Relaxed structures from a DFT study of these cases:
- Ti on Ga's site with added H near the interface of amorphous HfO2 on amorphous InGa3Zn2O8
- Ti on Ga's site near the interface of amorphous HfO2 on amorphous InGa3Zn2O8

They can include metastable forms and reference structures, such as a clean host or a free molecule. Learned potentials proposed many of the starting structures, and made any amorphous part.

A periodic cell (Ga29Hf40In10O160TiZn20, charge +1), relaxed in r2SCAN:
260
Lattice="11 0 0 0 11 0 0 0 25.96" pbc="T T T"
Ga 0.867 4.858 0.183
O 0.627 1.36 0.411
Ga 1.811 9.359 0.547
O 4.275 0.001 0.667
O 4.509 5.748 0.74
O 0.57 8.025 0.805
O 3.451 8.465 0.921
Zn 4.744 1.905 0.979
O 10.261 5.825 0.966
In 9.733 2.455 1.108
O 7.675 9.989 1.313
Zn 7.258 0.875 1.699
O 1.823 5.498 1.69
O 7.181 5.862 1.685
Zn 7.079 7.973 1.762
In 9.772 9.859 1.811
O 1.025 10.365 1.934
Ga 1.395 1.303 2.148
Zn 5.7 4.584 2.056
Ga 4.491 9.777 2.096
O 3.142 2.042 2.186
O 6.198 2.624 2.156
Ga 0.508 6.772 2.272
O 9.046 7.818 2.264
O 9.331 0.881 2.489
O 0.564 3.033 2.468
Ga 8.893 5.589 2.495
In 3.469 6.763 2.458
O 8.888 3.713 2.59
Zn 2.592 3.849 2.719
O 5.239 8.078 2.855
O 5.761 0.059 2.989
O 1.705 7.844 3.184
O 4.237 4.876 3.376
O 3.324 10.181 3.475
Zn 7.512 2.874 3.637
O 10.571 5.823 3.58
Zn 4.069 1.026 3.685
Ga 1.484 9.662 3.716
Ga 0.142 4.095 3.959
O 10.317 9.66 3.981
O 1.156 0.771 4.076
O 8.13 6.085 4.218
In 9.074 7.954 4.404
In 10.075 0.845 4.515
Ga 6.751 10.646 4.46
O 1.883 4.318 4.612
Ga 5.495 7.854 4.697
O 7.124 8.884 4.679
O 8.011 0.982 4.934
O 3.525 6.891 4.854
O 10.216 3.083 5.191
O 6.665 3.571 5.172
Ga 3.489 5.039 5.159
O 3.712 1.988 5.255
Ga 7.301 5.21 5.558
O 1.625 9.335 5.59
O 5.952 6.432 5.745
O 5.884 0.21 5.986
In 1.939 1.229 5.995
Ga 2.759 8.023 6.059
Zn 5.079 2.918 6.171
O 4.563 8.688 6.322
O 9.769 7.86 6.362
O 10.773 0.318 6.54
Zn 10.982 9.334 6.606
Ga 7.461 1.093 6.766
O 4.09 4.546 6.85
Ga 10.442 3.313 7.007
Ga 4.73 10.37 7.101
O 8.173 5.224 7.236
O 1.108 2.586 7.309
O 3.029 0.01 7.391
Zn 5.506 7.205 7.394
O 9.029 2.211 7.603
O 6.288 2.286 7.579
Ga 8.89 6.917 7.647
O 2.07 7.351 7.645
O 8.286 10.691 7.771
Ga 9.919 0.515 8.228
Zn 0.913 5.932 8.155
O 7.283 7.727 8.159
O 10.572 4.639 8.308
In 7.661 3.564 8.637
O 0.35 9.843 8.636
O 5.714 10.389 8.645
Ga 4.175 4.65 8.784
O 4.542 6.657 8.923
Ga 7.367 9.456 8.861
Ga 2.171 10.348 8.885
Zn 1.728 2.688 9.046
O 10.249 7.056 8.977
Zn 5.396 1.536 9.185
O 3.746 2.855 9.162
Ga 2.827 7.359 9.444
O 6.023 4.614 9.503
O 2.405 5.448 9.615
O 3.411 9.155 9.558
O 1.908 0.767 9.973
Ga 10.701 8.685 9.994
O 9.87 0.917 10.056
O 7.098 2.031 10.107
O 8.899 9.258 10.117
Ti 9.769 5.517 10.203
In 6.325 6.606 10.189
O 8.925 3.875 10.431
O 6.42 8.78 10.483
O 1.307 7.816 10.568
O 8.346 6.435 10.681
Ga 4.825 9.855 10.655
O 4.788 0.671 10.782
O 1.141 3.131 10.812
Ga 8.274 0.959 11.014
Zn 0.468 0.412 11.153
In 3.274 1.966 11.219
Ga 1.883 4.798 11.416
Zn 7.218 3.434 11.566
O 10.949 5.369 11.581
O 3.556 3.979 11.722
Ga 7.926 8.949 11.677
O 0.05 9.575 11.838
O 5.101 6.632 11.856
In 10.291 3.078 12.104
O 7.623 10.705 12.219
O 4.543 9.327 12.379
O 8.348 2.075 12.531
Ga 4.749 5.023 12.541
Ga 1.135 8.028 12.466
O 10.993 1.236 12.847
O 2.088 6.288 12.778
O 2.812 0.903 12.944
O 6.269 4.119 12.994
O 7.652 7.941 13.117
Zn 5.713 8.007 13.175
O 1.24 3.699 13.344
O 10.619 7.42 13.425
Zn 10.398 10.363 13.493
Zn 3.491 10.192 13.63
O 9.688 4.217 13.79
Hf 0.24 5.528 13.861
O 2.131 8.601 14.013
Hf 7.406 0.833 14.119
Hf 1.581 1.915 14.127
O 4.293 5.237 14.372
Zn 8.94 7.452 14.501
O 5.726 2.029 14.731
Hf 3.187 6.931 14.704
O 8.917 10.67 14.716
O 4.949 7.929 14.945
Hf 5.73 4.021 15.071
O 0.539 10.776 15.059
O 8.475 2.139 15.344
O 1.652 5.688 15.344
O 6.126 10.605 15.262
O 3.042 2.443 15.499
O 3.308 10.56 15.522
O 7.317 5.076 15.604
O 10.068 5.952 15.603
O 0.414 2.168 15.774
Hf 9.124 4.101 15.814
Hf 9.942 0.838 16.111
Hf 4.596 0.976 16.128
O 7.975 7.969 16.071
Hf 1.579 9.453 16.165
Hf 6.162 8.864 16.435
O 2.73 7.678 16.588
O 0.008 8.104 16.7
O 5.398 3.942 17.045
O 10.951 4.116 17.043
Hf 0.684 6.199 17.079
Hf 1.828 2.988 17.161
O 5.489 7.177 17.544
O 10.108 10.378 17.501
O 5.948 1.198 17.615
O 8.431 4.253 17.716
Hf 9.137 8.491 17.724
Hf 6.835 5.604 17.822
O 9.52 1.824 17.883
O 3.491 1.863 17.889
O 4.928 9.711 17.92
O 7.48 9.674 17.914
O 2.134 10.112 17.894
O 2.18 4.829 18.004
Hf 3.689 8.068 18.444
O 1.041 1.799 18.576
O 8.241 6.841 18.642
Hf 5.269 2.828 18.818
Hf 10.056 3.64 18.902
O 10.749 5.76 18.898
O 1.659 7.509 18.974
Hf 6.402 10.931 19.226
Hf 10.062 0.412 19.262
Hf 2.663 0.504 19.331
O 6.076 4.75 19.44
O 10.133 8.436 19.531
O 3.84 6.444 19.671
O 6.911 2.086 19.802
Hf 1.778 5.62 19.925
O 4.619 0.932 19.994
O 3.248 9.413 20.09
O 8.35 10.804 20.119
O 0.769 10.784 20.177
O 0.721 3.907 20.328
O 8.847 4.527 20.255
O 4.166 3.442 20.433
Hf 9.46 6.502 20.436
O 9.852 2.082 20.463
Hf 0.964 8.769 20.508
O 6.127 9.745 20.935
O 2.349 1.605 21.142
Hf 4.735 5.32 21.191
Hf 7.609 3.256 21.285
O 0.404 6.792 21.261
O 8.043 7.685 21.3
Hf 0.546 2.299 21.542
O 2.652 5.598 21.75
Hf 8.095 9.627 21.807
Hf 4.358 9.047 21.871
O 10.256 9.476 21.924
Hf 4.199 2.011 22.005
O 6.635 4.902 21.988
O 5.283 7.182 22.015
O 2.268 8.444 22.155
O 6.218 2.145 22.505
O 9.139 5.721 22.463
O 4.218 10.967 22.524
O 8.699 2.817 22.937
O 4.233 3.975 22.902
Hf 7.236 6.679 22.939
O 0.473 3.484 23.139
Hf 1.618 6.767 23.081
O 0.417 0.94 23.24
O 7.188 8.709 23.484
O 8.661 10.76 23.493
Hf 10.651 10.153 23.735
Hf 9.651 4.39 23.872
O 3.162 1.723 24.025
O 0.301 8.204 23.964
O 4.263 8.929 24.02
Hf 7.103 2.21 24.404
O 3.09 6.364 24.411
O 0.301 5.798 24.524
O 5.78 5.967 24.46
Hf 3.918 10.87 24.561
O 6.066 0.318 24.692
Hf 1.261 2.18 24.677
O 8.472 6.588 24.726
Hf 4.133 4.485 24.784
O 1.911 10.311 24.957
O 8.021 3.942 25.051
Hf 7.486 9.961 25.144
O 5.418 3.013 25.41
Hf 10.179 7.369 25.414
Hf 4.626 7.46 25.355
O 10.666 3.504 25.535
O 2.324 3.825 25.479
O 9.605 9.43 25.521
Zn 7.192 5.497 25.789
O 8.208 1.306 25.893
O 6.284 8.391 25.957

A periodic cell (Ga29Hf40In10O160TiZn20, charge +1), relaxed in r2SCAN:
260
Lattice="11 0 0 0 11 0 0 0 25.96" pbc="T T T"
O 6.243 8.409 0.003
Ga 0.868 4.827 0.166
O 0.624 1.302 0.357
Ga 1.807 9.336 0.513
O 4.521 5.717 0.719
O 4.272 10.955 0.654
O 0.485 8.076 0.847
O 10.28 5.807 0.932
O 3.426 8.422 0.892
Zn 4.785 1.849 0.95
In 9.758 2.405 1.064
O 7.703 9.936 1.303
Zn 7.29 0.819 1.677
O 1.836 5.49 1.652
O 7.19 5.819 1.694
Zn 7.084 7.927 1.723
In 9.803 9.786 1.765
O 1.075 10.351 1.912
Zn 5.725 4.526 2.022
Ga 1.421 1.264 2.095
O 6.237 2.572 2.096
Ga 4.508 9.726 2.06
O 3.178 1.988 2.159
O 0.623 3.004 2.35
Ga 0.515 6.748 2.256
O 9.022 7.739 2.281
O 9.345 0.828 2.439
In 3.475 6.728 2.419
O 8.925 3.688 2.523
Ga 8.917 5.57 2.492
Zn 2.647 3.813 2.634
O 5.242 8.033 2.811
O 5.773 0.023 2.965
O 1.719 7.81 3.161
O 4.267 4.855 3.328
O 10.614 5.748 3.539
O 3.368 10.085 3.476
Zn 7.582 2.811 3.552
Zn 4.04 0.952 3.656
Ga 1.513 9.625 3.685
Ga 0.212 4.031 3.864
O 10.31 9.602 3.921
O 1.193 0.696 4.04
O 8.21 6.006 4.269
In 10.101 0.733 4.447
In 9.029 7.948 4.403
Ga 6.756 10.628 4.44
O 1.957 4.18 4.534
Ga 5.448 7.838 4.651
O 7.089 8.859 4.679
O 3.49 6.842 4.84
O 8.051 0.927 4.929
O 10.302 2.859 4.967
O 6.594 3.481 5.007
Ga 3.517 4.988 5.101
O 3.712 1.762 5.314
Ga 7.187 5.114 5.457
O 1.603 9.309 5.57
O 5.905 6.391 5.663
O 5.915 0.217 5.977
In 1.903 1.067 6.005
Ga 2.746 7.995 6.036
Zn 5.122 2.742 6.082
O 4.565 8.667 6.277
O 9.745 7.849 6.353
O 10.783 0.247 6.544
Ga 7.491 1.091 6.743
Ga 10.598 3.266 6.714
O 4.193 4.407 6.737
Zn 10.994 9.267 6.674
O 10.868 5.061 6.861
Ga 4.716 10.365 7.03
O 8.045 5.075 7.123
Ga 9.421 6.275 7.186
O 1.138 2.49 7.342
Zn 5.7 7.275 7.314
O 2.996 10.867 7.415
O 6.4 2.338 7.566
O 9.22 2.316 7.59
O 2.057 7.398 7.643
O 8.293 10.788 7.847
Ga 9.964 0.616 8.229
Zn 0.938 5.817 8.254
O 7.242 7.729 8.313
Ga 4.564 4.529 8.585
O 5.649 10.402 8.6
In 7.877 3.593 8.689
O 0.346 9.857 8.729
O 4.599 6.481 8.751
O 10.077 6.423 8.894
Ga 7.321 9.488 8.876
Ga 2.173 10.301 8.95
Zn 1.896 2.686 9.022
O 3.896 2.895 9.141
Zn 5.574 1.448 9.165
Ga 3.004 7.258 9.266
O 6.216 4.637 9.528
O 2.129 5.713 9.784
O 3.235 9.019 9.797
O 2.095 0.8 9.961
O 9.981 0.977 10.09
O 7.256 2.043 10.073
In 6.425 6.697 10.091
O 8.767 9.559 10.246
Ga 10.564 9.22 10.296
O 8.91 4.31 10.508
O 6.324 8.898 10.542
Ti 9.774 6.156 10.652
O 4.889 0.689 10.806
O 1.19 3.148 10.762
Ga 4.738 9.869 10.784
O 0.174 7.598 10.855
Ga 8.339 0.912 11.046
O 8.274 7.01 11.108
Zn 0.679 0.849 11.215
In 3.452 2.074 11.227
Zn 7.235 3.509 11.527
Ga 1.838 4.836 11.521
O 3.581 4.116 11.638
O 10.946 5.258 11.821
O 5.168 6.717 11.757
Ga 7.782 8.932 11.782
O 0.309 9.875 11.934
In 10.177 3.236 12.064
O 7.594 10.762 12.297
O 8.348 2.136 12.502
Ga 4.785 5.136 12.491
O 4.363 9.354 12.472
Ga 0.933 8.092 12.597
O 2.03 6.482 12.814
O 2.807 1.035 12.918
O 0 1.474 12.903
O 6.235 4.138 12.967
Zn 5.581 8.044 13.215
O 1.405 3.87 13.364
O 7.482 8.205 13.398
O 10.466 7.444 13.548
Zn 10.419 10.616 13.496
Zn 3.332 10.28 13.696
O 9.738 4.192 13.913
Hf 0.209 5.565 13.968
Hf 7.39 0.867 14.145
Hf 1.644 2.104 14.139
O 1.993 8.677 14.142
O 4.287 5.354 14.308
Zn 8.837 7.516 14.6
O 5.717 2.085 14.729
Hf 3.12 7.006 14.733
O 8.929 10.727 14.733
O 4.861 8.008 15.003
Hf 5.664 4.075 15.062
O 0.518 10.835 15.097
O 6.11 10.663 15.291
O 8.471 2.17 15.375
O 1.65 5.715 15.407
O 3.098 2.576 15.527
O 7.283 5.087 15.606
O 3.244 10.668 15.575
O 10.046 5.965 15.708
O 0.466 2.225 15.782
Hf 9.087 4.121 15.881
Hf 9.96 0.897 16.123
Hf 4.596 1.032 16.144
O 7.897 7.893 16.207
Hf 1.496 9.493 16.216
Hf 6.128 8.912 16.459
O 2.668 7.721 16.633
O 10.958 8.13 16.747
O 5.365 3.997 17.041
O 10.949 4.129 17.105
Hf 0.666 6.234 17.137
Hf 1.833 3.027 17.206
O 10.128 10.413 17.503
O 5.956 1.254 17.621
O 5.444 7.236 17.578
O 8.398 4.304 17.775
Hf 6.822 5.684 17.821
Hf 9.112 8.523 17.776
O 3.493 1.886 17.906
O 9.525 1.869 17.894
O 7.479 9.746 17.905
O 4.913 9.772 17.93
O 2.178 4.863 18.045
O 2.129 10.094 17.954
Hf 3.654 8.123 18.46
O 1.048 1.793 18.597
O 8.219 6.88 18.713
Hf 5.276 2.88 18.81
Hf 10.042 3.675 18.939
O 10.731 5.788 18.942
O 1.631 7.534 19.011
Hf 6.409 10.981 19.233
Hf 10.071 0.444 19.263
Hf 2.682 0.512 19.342
O 6.051 4.815 19.428
O 10.118 8.471 19.564
O 3.818 6.499 19.705
O 6.919 2.131 19.797
O 4.64 0.959 20.003
Hf 1.774 5.647 19.956
O 3.253 9.451 20.117
O 8.36 10.835 20.131
O 0.76 10.825 20.223
O 0.728 3.912 20.333
O 8.853 4.557 20.313
O 4.178 3.46 20.434
O 9.845 2.105 20.467
Hf 9.453 6.525 20.48
Hf 0.951 8.801 20.54
O 6.136 9.755 20.916
O 2.38 1.608 21.146
Hf 4.742 5.34 21.184
Hf 7.613 3.263 21.299
O 0.399 6.804 21.293
O 8.04 7.698 21.335
Hf 0.567 2.275 21.514
O 2.657 5.593 21.769
Hf 8.09 9.643 21.808
Hf 4.375 9.049 21.866
O 10.264 9.458 21.945
Hf 4.223 2.019 22
O 6.641 4.911 21.989
O 5.289 7.185 22.03
O 2.277 8.447 22.155
O 6.237 2.138 22.508
O 9.133 5.747 22.533
O 4.249 10.967 22.521
O 8.719 2.782 22.927
O 4.25 3.972 22.898
Hf 7.224 6.691 22.966
O 0.503 3.459 23.112
Hf 1.628 6.772 23.086
O 0.429 0.927 23.215
O 7.137 8.741 23.468
O 8.664 10.759 23.488
Hf 10.664 10.149 23.745
Hf 9.691 4.334 23.835
O 3.185 1.713 24.02
O 0.335 8.204 23.988
O 4.25 8.915 24.009
Hf 7.116 2.202 24.402
O 3.085 6.339 24.419
O 0.298 5.779 24.503
O 5.784 5.954 24.46
Hf 3.929 10.855 24.546
Hf 1.281 2.152 24.65
O 6.07 0.318 24.705
Hf 4.138 4.466 24.783
O 8.405 6.712 24.783
O 1.915 10.298 24.93
O 8.046 3.952 25.018
Hf 7.49 9.947 25.132
Hf 4.619 7.443 25.335
O 5.437 3.004 25.401
Hf 10.178 7.342 25.393
O 10.683 3.471 25.503
O 2.333 3.797 25.476
O 9.605 9.424 25.498
Zn 7.21 5.484 25.786
O 8.226 1.282 25.869

A periodic cell (Ga29Hf40In10O160TiZn20, net moment 1 μB), relaxed in r2SCAN:
260
Lattice="11 0 0 0 11 0 0 0 25.96" pbc="T T T"
Ga 0.861 4.838 0.197
O 0.624 1.326 0.37
Ga 1.81 9.346 0.542
O 4.265 10.982 0.649
O 4.511 5.728 0.721
O 0.552 8.024 0.795
O 10.263 5.819 0.949
O 3.448 8.448 0.901
Zn 4.76 1.881 0.982
In 9.725 2.434 1.083
O 7.681 9.961 1.315
Zn 7.272 0.852 1.705
O 1.825 5.498 1.682
O 7.172 5.858 1.698
Zn 7.075 7.963 1.779
In 9.778 9.819 1.816
O 1.03 10.354 1.922
Ga 1.394 1.286 2.122
O 6.217 2.611 2.123
Zn 5.709 4.564 2.081
Ga 4.49 9.764 2.082
O 3.149 2.019 2.168
Ga 0.5 6.77 2.266
O 9.041 7.785 2.302
O 0.582 3.031 2.373
O 9.33 0.859 2.459
O 8.884 3.712 2.546
Ga 8.89 5.595 2.511
In 3.459 6.758 2.457
Zn 2.627 3.829 2.7
O 5.225 8.067 2.844
O 5.752 0.049 2.968
O 1.698 7.852 3.155
O 4.235 4.89 3.37
O 3.332 10.15 3.47
Zn 7.549 2.833 3.618
O 10.579 5.795 3.558
Zn 4.037 0.994 3.696
Ga 1.49 9.659 3.727
Ga 0.158 4.066 3.879
O 10.31 9.639 3.973
O 1.17 0.754 4.053
O 8.156 6.058 4.257
Ga 6.738 10.637 4.445
In 10.08 0.794 4.492
In 9.061 7.949 4.463
O 1.89 4.257 4.569
Ga 5.444 7.873 4.697
O 7.098 8.872 4.673
O 8.007 0.971 4.913
O 3.455 6.886 4.862
O 10.227 2.964 5.024
O 6.59 3.546 5.082
Ga 3.462 5.04 5.159
O 3.676 1.965 5.253
Ga 7.197 5.185 5.507
O 1.617 9.326 5.597
O 5.873 6.422 5.706
O 5.869 0.21 5.968
In 1.895 1.257 6.018
Zn 5.049 2.898 6.146
Ga 2.746 8.016 6.108
O 4.562 8.676 6.334
O 9.725 7.911 6.438
O 10.807 0.336 6.549
Ga 7.445 1.086 6.743
Zn 0.004 9.33 6.673
Ga 10.429 3.388 6.794
O 4.058 4.518 6.851
Ga 4.729 10.364 7.101
O 7.928 5.185 7.231
O 1.049 2.672 7.328
O 10.526 5.146 7.284
O 3.037 0.038 7.409
Zn 5.639 7.221 7.402
O 6.28 2.292 7.551
O 9.069 2.311 7.562
Ga 9.122 6.601 7.566
O 2.035 7.404 7.699
O 8.307 10.748 7.788
Ga 9.923 0.635 8.204
Zn 1.012 5.798 8.171
O 7.39 7.618 8.252
In 7.636 3.599 8.603
O 5.759 10.363 8.62
O 0.392 9.839 8.666
Ga 4.189 4.652 8.782
Ga 7.442 9.405 8.841
O 4.534 6.647 8.888
Ga 2.196 10.366 8.906
Zn 5.448 1.492 9.147
Zn 1.738 2.664 9.054
O 3.753 2.856 9.175
O 10.165 6.914 9.188
Ga 2.829 7.386 9.444
O 6.009 4.608 9.621
O 2.363 5.45 9.606
O 3.434 9.176 9.596
O 1.952 0.801 10.004
O 9.908 1.001 10.047
Ga 10.729 8.726 10.026
O 7.166 2.051 10.051
O 8.938 9.313 10.149
In 6.308 6.65 10.172
O 8.86 4.184 10.355
O 6.439 8.815 10.501
Ti 9.567 5.837 10.618
O 1.316 7.822 10.604
Ga 4.864 9.87 10.667
O 4.881 0.692 10.79
O 1.028 3.208 10.762
Ga 8.3 0.951 10.995
Zn 0.484 0.46 11.161
In 3.361 1.98 11.213
O 8.2 6.79 11.19
Ga 1.845 4.804 11.436
Zn 7.115 3.432 11.49
O 3.529 4.009 11.716
O 10.95 5.412 11.717
Ga 7.941 8.891 11.706
O 5.099 6.683 11.872
O 0.097 9.617 11.865
In 10.266 3.112 12.087
O 7.667 10.725 12.219
O 4.533 9.37 12.393
O 8.342 2.143 12.469
Ga 4.729 5.065 12.527
Ga 1.154 8.056 12.498
O 2.107 6.322 12.821
O 2.832 0.95 12.94
O 10.993 1.274 12.862
O 6.237 4.127 12.966
Zn 5.702 8.056 13.198
O 1.265 3.736 13.335
O 7.617 8.215 13.345
O 10.619 7.453 13.456
Zn 10.393 10.389 13.494
Zn 3.483 10.229 13.643
O 9.706 4.231 13.812
Hf 0.254 5.551 13.903
Hf 7.412 0.819 14.1
Hf 1.586 1.957 14.112
O 2.136 8.627 14.056
O 4.303 5.254 14.374
Zn 8.945 7.493 14.55
O 5.734 2.035 14.706
Hf 3.193 6.939 14.721
O 8.924 10.683 14.733
Hf 5.742 4.028 15.046
O 4.934 7.953 14.974
O 0.537 10.788 15.072
O 8.482 2.149 15.326
O 6.137 10.625 15.271
O 1.669 5.684 15.378
O 3.046 2.469 15.5
O 3.314 10.591 15.536
O 7.327 5.078 15.59
O 10.074 5.968 15.632
O 0.418 2.192 15.764
Hf 9.132 4.103 15.818
Hf 9.949 0.854 16.11
Hf 4.606 1.007 16.12
O 7.958 7.918 16.147
Hf 1.58 9.465 16.164
Hf 6.166 8.876 16.444
O 2.718 7.681 16.608
O 0.005 8.123 16.712
O 5.406 3.936 17.024
O 10.96 4.126 17.055
Hf 0.693 6.221 17.1
Hf 1.832 3.002 17.161
O 10.108 10.392 17.506
O 5.95 1.204 17.616
O 5.48 7.186 17.552
O 8.433 4.271 17.716
Hf 9.138 8.502 17.748
Hf 6.845 5.629 17.81
O 9.519 1.84 17.881
O 3.495 1.877 17.891
O 4.94 9.711 17.939
O 7.489 9.698 17.918
O 2.147 10.111 17.898
O 2.188 4.835 18.02
Hf 3.688 8.079 18.449
O 1.042 1.795 18.566
O 8.236 6.849 18.672
Hf 5.277 2.842 18.808
Hf 10.056 3.651 18.902
O 10.747 5.769 18.905
O 1.654 7.514 18.982
Hf 6.406 10.941 19.233
Hf 10.067 0.425 19.26
Hf 2.669 0.509 19.328
O 6.065 4.771 19.417
O 10.135 8.441 19.546
O 3.836 6.46 19.685
O 6.917 2.094 19.794
Hf 1.78 5.626 19.933
O 4.625 0.935 19.993
O 3.247 9.421 20.097
O 8.36 10.811 20.128
O 0.771 10.791 20.177
O 0.722 3.908 20.321
O 8.844 4.528 20.253
O 4.179 3.443 20.431
Hf 9.461 6.5 20.446
O 9.847 2.092 20.465
Hf 0.966 8.775 20.521
O 6.137 9.749 20.942
O 2.353 1.616 21.134
Hf 4.74 5.319 21.189
Hf 7.621 3.248 21.288
O 0.409 6.79 21.265
O 8.05 7.686 21.307
Hf 0.547 2.301 21.54
O 2.655 5.585 21.753
Hf 8.107 9.626 21.814
Hf 4.364 9.041 21.87
O 10.272 9.474 21.93
Hf 4.203 2.01 22.004
O 6.641 4.894 21.977
O 5.296 7.178 22.015
O 2.277 8.433 22.155
O 6.224 2.132 22.493
O 9.142 5.713 22.455
O 4.212 10.961 22.513
O 8.698 2.815 22.944
O 4.243 3.971 22.901
Hf 7.241 6.67 22.941
O 0.466 3.486 23.127
Hf 1.623 6.754 23.085
O 0.422 0.935 23.225
O 7.215 8.695 23.493
O 8.671 10.758 23.49
Hf 10.665 10.147 23.746
Hf 9.639 4.393 23.886
O 3.159 1.713 24.013
O 0.303 8.19 23.954
O 4.277 8.919 24.011
Hf 7.097 2.19 24.4
O 3.101 6.357 24.401
O 0.308 5.784 24.519
O 5.794 5.955 24.455
Hf 3.91 10.857 24.551
O 6.058 0.3 24.674
Hf 1.26 2.181 24.662
O 8.483 6.53 24.72
Hf 4.137 4.475 24.792
O 1.905 10.277 24.934
O 8.02 3.911 25.071
Hf 7.491 9.96 25.151
O 5.414 2.99 25.39
Hf 4.635 7.449 25.354
Hf 10.181 7.351 25.401
O 10.666 3.49 25.521
O 2.324 3.818 25.472
O 9.6 9.407 25.509
Zn 7.186 5.47 25.806
O 8.202 1.258 25.869
O 6.292 8.378 25.954
